Relaxed structures: P63/mmc BN(0001) on F-43m InAs(110)

10 cells of BN(0001) on 2 of InAs(110), with [1-100] along [1-10]; the film is strained by −0.7% and −2.7% in the plane and −1.0% along its normal. The learned potential PET-MAD placed the film on the substrate, for up to three pairs of terminations. DFT then relaxed up to 6 Å on each side of the interface, with the rest of the substrate held and the rest of the film rigid, and the same atoms of each slab alone.

The interface (22 As, 60 B, 22 In and 60 N atoms), relaxed in r2SCAN+rVV10:
164
Lattice="4.3047 0 0 0 12.1754 0 0 0 56" pbc="T T F"
As 2.158 1.722 7.022
As 2.158 7.81 7.022
In 0.003 0.433 7.754
In 0.003 6.521 7.754
In 2.162 3.034 9.333
In 2.162 9.122 9.333
As 0.009 4.554 9.456
As 0.009 10.642 9.456
As 2.156 1.553 11.549
As 2.156 7.641 11.549
In 0.003 0.021 11.608
In 0.003 6.109 11.608
In 2.152 3.044 13.725
As 0 4.566 13.725
In 2.152 9.132 13.725
As 0 10.653 13.725
In 0 0 15.877
As 2.152 1.522 15.877
In 0 6.088 15.877
As 2.152 7.61 15.877
In 2.152 3.044 18.029
As 0 4.566 18.029
In 2.152 9.132 18.029
As 0 10.653 18.029
In 0 0 20.182
As 2.152 1.522 20.182
In 0 6.088 20.182
As 2.152 7.61 20.182
In 2.152 3.044 22.334
As 0 4.566 22.334
In 2.152 9.132 22.334
As 0 10.653 22.334
In 4.301 0.006 24.474
As 2.149 1.538 24.505
In 4.299 6.108 24.46
As 2.147 7.643 24.514
As 4.297 4.541 26.599
As 4.296 10.65 26.646
In 2.144 3.012 26.72
In 2.144 9.113 26.741
In 4.294 6.495 28.317
In 4.29 0.427 28.385
As 2.138 1.752 29.048
As 2.142 7.783 29.035
N 4.158 11.454 31.932
N 2.005 10.218 31.97
B 3.436 10.218 31.988
B 1.287 11.449 32.007
N 4.158 8.999 32.145
N 2.006 0.489 32.191
B 3.436 0.493 32.17
B 1.285 9.001 32.165
B 1.286 1.7 32.419
N 4.158 1.696 32.414
N 2.006 7.803 32.445
B 3.436 7.797 32.406
B 3.436 2.909 32.626
B 1.286 6.587 32.625
N 4.159 6.586 32.621
N 2.005 2.906 32.659
B 1.285 4.133 32.749
B 3.437 5.361 32.74
N 4.159 4.131 32.765
N 2.006 5.364 32.761
N 3.389 10.269 35.437
B 1.96 10.268 35.465
N 1.237 11.493 35.453
B 4.112 11.493 35.48
B 1.959 0.532 35.607
N 3.389 0.534 35.601
N 1.236 9.05 35.566
B 4.112 9.051 35.574
B 1.96 7.839 35.742
N 3.389 7.841 35.749
N 1.237 1.742 35.792
B 4.112 1.744 35.783
B 1.96 2.958 35.925
N 3.39 2.958 35.94
N 1.238 6.626 35.907
B 4.113 6.626 35.895
N 1.238 4.18 36.007
B 4.112 4.181 35.995
B 1.96 5.404 35.984
N 3.39 5.406 35.996
N 1.997 0.536 39.092
B 3.425 0.536 39.092
B 1.273 1.753 39.092
N 4.15 1.753 39.092
N 1.997 2.971 39.092
B 3.425 2.971 39.092
B 1.273 4.188 39.092
N 4.15 4.188 39.092
N 1.997 5.406 39.092
B 3.425 5.406 39.092
B 1.273 6.623 39.092
N 4.15 6.623 39.092
N 1.997 7.841 39.092
B 3.425 7.841 39.092
B 1.273 9.059 39.092
N 4.15 9.058 39.092
N 1.997 10.276 39.092
B 3.425 10.276 39.092
B 1.273 11.494 39.092
N 4.15 11.494 39.092
B 1.994 0.536 42.294
N 3.422 0.536 42.294
N 1.27 1.754 42.294
B 4.146 1.754 42.294
B 1.994 2.972 42.294
N 3.422 2.971 42.294
N 1.27 4.189 42.294
B 4.146 4.189 42.294
B 1.994 5.407 42.294
N 3.422 5.407 42.294
N 1.27 6.624 42.294
B 4.146 6.624 42.294
B 1.994 7.842 42.294
N 3.422 7.842 42.294
N 1.27 9.059 42.294
B 4.146 9.059 42.294
B 1.994 10.277 42.294
N 3.422 10.277 42.294
N 1.27 11.494 42.294
B 4.146 11.494 42.294
N 1.999 0.52 45.597
B 3.428 0.52 45.595
B 1.276 1.738 45.595
N 4.152 1.738 45.597
N 1.999 2.955 45.597
B 3.428 2.955 45.595
B 1.276 4.173 45.595
N 4.152 4.173 45.597
N 1.999 5.39 45.597
B 3.428 5.39 45.595
B 1.276 6.608 45.595
N 4.152 6.608 45.597
N 1.999 7.825 45.597
B 3.428 7.825 45.595
B 1.276 9.043 45.595
N 4.152 9.043 45.597
N 1.999 10.261 45.597
B 3.428 10.26 45.595
B 1.276 11.478 45.595
N 4.152 11.478 45.597
B 1.993 0.53 48.904
N 3.421 0.53 48.902
N 1.268 1.747 48.902
B 4.145 1.748 48.904
B 1.993 2.965 48.904
N 3.421 2.965 48.902
N 1.268 4.183 48.902
B 4.145 4.183 48.904
B 1.993 5.4 48.904
N 3.421 5.4 48.902
N 1.268 6.618 48.902
B 4.145 6.618 48.904
B 1.993 7.835 48.904
N 3.421 7.835 48.902
N 1.268 9.053 48.902
B 4.145 9.053 48.904
B 1.993 10.27 48.904
N 3.421 10.27 48.902
N 1.268 11.488 48.902
B 4.145 11.488 48.904

The strained slab of P63/mmc BN(0001) alone (60 B and 60 N atoms), relaxed in r2SCAN+rVV10:
120
Lattice="4.3047 0 0 0 12.1754 0 0 0 30.24" pbc="T T F"
N 1.933 10.236 6.599
B 3.365 10.239 6.63
B 1.212 11.47 6.631
N 4.085 11.472 6.6
N 1.933 0.521 6.762
B 3.365 0.516 6.784
B 1.213 9.016 6.78
N 4.086 9.012 6.758
B 1.214 1.723 7.035
N 4.086 1.724 7.03
N 1.934 7.808 7.024
B 3.366 7.809 7.029
N 1.935 2.927 7.304
B 3.366 2.929 7.289
B 1.214 6.603 7.283
N 4.087 6.606 7.298
B 1.214 4.151 7.448
B 3.366 5.382 7.445
N 4.087 4.149 7.475
N 1.935 5.384 7.473
B 1.961 10.276 10.108
N 3.392 10.274 10.078
N 1.239 11.503 10.086
B 4.113 11.501 10.115
N 3.391 0.544 10.249
N 1.239 9.055 10.229
B 4.114 9.057 10.242
B 1.961 0.543 10.26
B 1.961 7.848 10.446
N 1.239 1.749 10.477
B 4.113 1.752 10.468
N 3.392 7.85 10.454
B 1.961 2.964 10.646
N 1.239 6.638 10.646
B 4.114 6.635 10.629
N 3.392 2.962 10.663
B 4.114 4.187 10.74
B 1.961 5.413 10.734
N 3.392 5.414 10.748
N 1.239 4.186 10.754
N 1.976 0.543 13.862
B 3.404 0.543 13.862
B 1.252 1.761 13.862
N 4.128 1.76 13.862
N 1.976 2.978 13.862
B 3.404 2.978 13.862
B 1.252 4.196 13.862
N 4.128 4.196 13.862
N 1.976 5.413 13.862
B 3.404 5.413 13.862
B 1.252 6.631 13.862
N 4.128 6.631 13.862
N 1.976 7.848 13.862
B 3.404 7.848 13.862
B 1.252 9.066 13.862
N 4.128 9.066 13.862
N 1.976 10.283 13.862
B 3.404 10.283 13.862
B 1.252 11.501 13.862
N 4.128 11.501 13.862
B 1.973 0.544 17.064
N 3.401 0.544 17.064
N 1.249 1.761 17.064
B 4.125 1.761 17.064
B 1.973 2.979 17.064
N 3.401 2.979 17.064
N 1.249 4.196 17.064
B 4.125 4.196 17.064
B 1.973 5.414 17.064
N 3.401 5.414 17.064
N 1.249 6.631 17.064
B 4.125 6.632 17.064
B 1.973 7.849 17.064
N 3.401 7.849 17.064
N 1.249 9.066 17.064
B 4.125 9.067 17.064
B 1.973 10.284 17.064
N 3.401 10.284 17.064
N 1.249 11.502 17.064
B 4.125 11.502 17.064
N 1.978 0.528 20.367
B 3.407 0.527 20.365
B 1.254 1.745 20.365
N 4.13 1.745 20.367
N 1.978 2.963 20.367
B 3.407 2.962 20.365
B 1.254 4.18 20.365
N 4.13 4.18 20.367
N 1.978 5.398 20.367
B 3.407 5.397 20.365
B 1.254 6.615 20.365
N 4.13 6.615 20.367
N 1.978 7.833 20.367
B 3.407 7.833 20.365
B 1.254 9.05 20.365
N 4.13 9.05 20.367
N 1.978 10.268 20.367
B 3.407 10.268 20.365
B 1.254 11.485 20.365
N 4.13 11.485 20.367
B 1.972 0.537 23.674
N 3.4 0.537 23.672
N 1.247 1.755 23.672
B 4.124 1.755 23.674
B 1.972 2.972 23.674
N 3.4 2.972 23.672
N 1.247 4.19 23.672
B 4.124 4.19 23.674
B 1.972 5.407 23.674
N 3.4 5.407 23.672
N 1.247 6.625 23.672
B 4.124 6.625 23.674
B 1.972 7.843 23.674
N 3.4 7.842 23.672
N 1.247 9.06 23.672
B 4.124 9.06 23.674
B 1.972 10.278 23.674
N 3.4 10.277 23.672
N 1.247 11.495 23.672
B 4.124 11.495 23.674
